Relaxed surfaces of Si3As4 (I-42m)

Miller indices refer to the conventional cell with roughly a = 5.3 Å, c = 10.6 Å. A slab's termination, or an adsorbate's site, needn't be the most stable one. Unless it was free, the lattice is the bulk crystal's, which may come from another functional.

A (001) slab (24 As and 18 Si atoms), relaxed in r2SCAN+rVV10:
42
Lattice="5.3255 0 0 0 10.6509 0 0 0 29.8375" pbc="T T F"
Si 0.637 0.771 7.533
As 3.797 1.472 8.117
As 0.876 4.456 8.112
As 4.353 6.229 8.132
As 1.35 9.225 8.103
Si 5.277 2.748 9.55
Si 2.624 5.324 9.59
Si 5.318 7.91 9.577
Si 2.625 10.639 9.569
As 1.145 1.241 11.013
As 4.118 9.422 11.007
As 3.998 4.075 11.081
As 1.256 6.572 11.083
Si 2.589 2.626 12.293
Si 2.672 8.023 12.269
As 4.098 6.539 13.443
As 4.08 1.192 13.469
As 1.143 4.104 13.462
As 1.204 9.466 13.451
Si 5.28 2.653 14.939
Si 2.618 5.335 14.898
Si 5.306 7.996 14.895
Si 2.644 10.643 14.942
As 1.436 1.45 16.395
As 3.805 3.885 16.375
As 1.417 6.796 16.368
As 3.866 9.173 16.386
Si 5.252 5.363 17.544
Si 0.009 10.616 17.569
As 3.919 1.416 18.754
As 1.336 3.913 18.756
As 3.808 6.748 18.825
As 1.455 9.218 18.83
Si 5.287 2.664 20.247
Si 2.656 0.079 20.26
Si 2.614 5.241 20.287
Si 5.287 8.001 20.268
As 1.69 1.759 21.706
As 3.539 3.532 21.726
As 1.134 6.516 21.721
As 4.013 9.414 21.734
Si 3.299 7.217 22.305

A (001) slab (12 As and 9 Si atoms), relaxed in r2SCAN+rVV10 with the first 7 atoms held:
21
Lattice="5.3255 0 0 0 5.3255 0 0 0 28.6395" pbc="T T F"
Si 2.663 2.663 12.259
As 1.212 1.212 13.457
As 4.114 4.114 13.457
Si 2.663 0 14.919
Si 0 2.663 14.919
As 3.874 1.451 16.38
As 1.451 3.874 16.38
Si 4.595 0.73 7.452
As 1.414 1.431 8.117
As 3.895 3.912 8.117
Si 2.639 0.013 9.588
Si 5.313 2.687 9.588
As 4.106 1.219 11.053
As 1.199 4.127 11.077
Si 0 0 17.621
As 1.539 1.537 18.718
As 3.789 3.787 18.718
Si 2.665 0 20.2
Si 0 2.661 20.2
As 4.425 0.9 21.656
As 0.905 4.421 21.655

A (100) slab (16 As and 12 Si atoms), relaxed in r2SCAN+rVV10:
28
Lattice="5.3255 0 0 0 10.6383 0 0 0 24.7706" pbc="T T F"
As 3.554 0.907 7.045
As 1.771 9.731 7.045
Si 0 0 8.466
Si 2.52 2.533 8.461
Si 2.805 8.105 8.461
As 4.093 4.034 9.486
As 1.232 6.605 9.486
As 1.319 1.231 9.974
As 4.006 9.408 9.974
Si 2.663 5.319 10.923
Si 5.225 2.703 11.107
Si 0.1 7.935 11.107
As 3.866 1.159 12.31
As 1.46 9.479 12.31
As 1.203 4.16 12.461
As 4.123 6.478 12.461
Si 2.562 2.616 13.664
Si 2.763 8.023 13.664
Si 0 0 13.848
As 3.982 4.088 14.796
As 1.343 6.55 14.796
As 1.431 1.285 15.285
As 3.895 9.353 15.285
Si 5.183 2.786 16.31
Si 2.663 5.319 16.305
Si 0.143 7.852 16.31
As 0.891 4.412 17.725
As 4.434 6.226 17.725

A (110) slab (32 As and 24 Si atoms), relaxed in r2SCAN+rVV10:
56
Lattice="7.5314 0 0 0 10.6383 0 0 0 28.9427" pbc="T T F"
As 1.804 1.04 7.153
As 3.774 6.292 7.461
As 7.35 8.652 7.67
Si 7.301 0.427 7.939
As 0.054 4.185 8.555
As 3.725 9.52 8.588
Si 5.851 2.51 8.745
Si 1.976 2.778 8.746
Si 2.089 7.765 8.704
Si 5.322 7.726 8.765
As 3.965 4.131 8.954
Si 3.706 0.082 10.65
As 1.712 1.358 10.663
Si 0.004 5.325 10.663
As 2.05 6.538 10.744
As 5.766 1.251 10.757
As 5.479 6.504 10.792
As 3.763 4.167 12.44
As 0.007 9.532 12.371
Si 1.889 2.7 12.622
Si 5.643 2.711 12.625
Si 1.867 8.039 12.579
Si 5.66 8.06 12.564
As 0.003 4.157 12.734
As 3.752 9.496 12.693
As 1.703 6.572 14.45
As 5.813 6.594 14.443
Si 0.005 0.073 14.458
As 2.063 1.253 14.493
As 5.484 1.275 14.5
Si 3.761 5.392 14.484
As 0.014 4.176 16.249
As 3.762 9.476 16.209
Si 1.876 8.019 16.32
Si 5.654 8.03 16.318
Si 1.899 2.719 16.364
Si 5.637 2.741 16.379
As 0.002 9.486 16.503
As 3.758 4.213 16.572
As 1.716 1.219 18.198
As 5.818 1.185 18.151
As 5.531 6.57 18.186
Si 3.762 0.005 18.279
Si 0.059 5.401 18.293
As 2.054 6.677 18.28
As 7.332 9.45 19.989
Si 1.676 2.446 20.238
Si 5.975 2.407 20.178
Si 5.446 7.829 20.198
Si 1.79 8.097 20.197
As 0.041 4.201 20.355
As 3.712 9.504 20.388
Si 3.996 5.747 21.004
As 3.947 3.333 21.273
As 7.523 0.973 21.482
As 1.962 6.359 21.789

A (101) slab (12 As and 9 Si atoms), relaxed in r2SCAN+rVV10:
21
Lattice="5.3255 0 0 -2.6627 5.9484 0 0 0 27.0721" pbc="T T F"
As -1.13 3.246 6.956
As 1.18 5.375 7.966
Si -0.305 1.487 8.113
Si 2.755 3.697 8.701
As 1.416 1.894 9.515
Si 0.026 5.907 9.996
As -1.255 4.033 10.64
As 4.12 0.752 11.73
Si 2.658 4.769 12.396
As 1.205 2.902 12.716
Si 2.636 1.181 13.536
As -1.458 5.408 14.356
Si -0.005 3.541 14.676
As 4.12 1.609 15.342
As 1.407 4.277 16.432
Si 2.689 2.402 17.076
As 1.416 0.467 17.557
Si 0.092 4.613 18.371
Si -0.305 0.874 18.959
As 3.843 2.935 19.106
As 1.532 5.063 20.116
